Relaxed structures: P42/mnm MoO2(100) on Cmcm Sr2Ta2O7(010)

5 cells of MoO2(100) on 3 of Sr2Ta2O7(010), with [01-1] along [001]; the film is strained by +4.9% and −3.1% in the plane and −2.0% along its normal. The learned potential PET-MAD placed the film on the substrate, for up to three pairs of terminations. DFT then relaxed up to 6 Å on each side of the interface, with the rest of the substrate held and the rest of the film rigid, and the same atoms of each slab alone.

The strained slab of P42/mnm MoO2(100) alone (25 Mo and 50 O atoms), relaxed in r2SCAN+rVV10:
75
Lattice="0 5.6893 0 -11.8646 0 0 0 0 25.6" pbc="T T F"
O -8.724 0.822 6.732
O -1.59 3.114 6.723
O -11.122 1.899 6.764
O -4.012 4.2 6.755
O -6.351 5.351 6.751
Mo -7.45 0.457 8.111
Mo -9.824 1.553 8.12
Mo -0.353 2.714 8.124
Mo -2.692 3.855 8.103
Mo -5.101 4.959 8.139
O -5.702 0.981 8.901
O -8.094 2.143 8.893
O -10.467 3.244 8.903
O -0.966 4.41 8.909
O -3.355 5.527 8.9
O -3.376 2.583 9.248
O -10.513 0.285 9.267
O -1.024 1.428 9.264
O -5.78 3.678 9.282
O -8.13 4.872 9.256
Mo -2.722 1.034 10.448
Mo -9.776 4.42 10.45
Mo -5.001 2.143 10.451
Mo -7.492 3.327 10.453
Mo -0.315 5.585 10.456
O -6.749 1.728 11.431
O -4.39 0.557 11.472
O -9.14 2.832 11.471
O -11.499 3.987 11.451
O -2.009 5.131 11.453
O -9.128 0.015 11.724
O -11.509 1.149 11.721
O -2.017 2.296 11.722
O -4.379 3.424 11.723
O -6.771 4.567 11.72
Mo -7.45 0.442 12.81
Mo -9.823 1.58 12.81
Mo -0.332 2.718 12.81
Mo -2.704 3.856 12.81
Mo -5.077 4.994 12.81
O -5.771 0.848 13.926
O -8.144 1.986 13.926
O -10.517 3.124 13.926
O -1.025 4.261 13.926
O -3.398 5.399 13.926
O -10.528 0.288 14.147
O -1.037 1.426 14.147
O -3.41 2.564 14.147
O -5.782 3.701 14.147
O -8.155 4.839 14.147
Mo -2.718 1 15.169
Mo -5.091 2.138 15.169
Mo -7.464 3.276 15.169
Mo -9.837 4.414 15.169
Mo -0.345 5.552 15.169
O -4.374 0.628 16.385
O -6.747 1.766 16.385
O -9.12 2.904 16.385
O -11.493 4.042 16.385
O -2.001 5.179 16.385
O -11.517 1.114 16.647
O -2.025 2.252 16.647
O -4.398 3.39 16.647
O -6.771 4.528 16.647
O -9.144 5.665 16.647
Mo -7.431 0.468 17.52
Mo -9.804 1.606 17.52
Mo -0.312 2.744 17.52
Mo -2.685 3.881 17.52
Mo -5.058 5.019 17.52
O -6.196 0.007 18.896
O -8.569 1.145 18.896
O -10.942 2.283 18.896
O -1.45 3.421 18.896
O -3.823 4.559 18.896
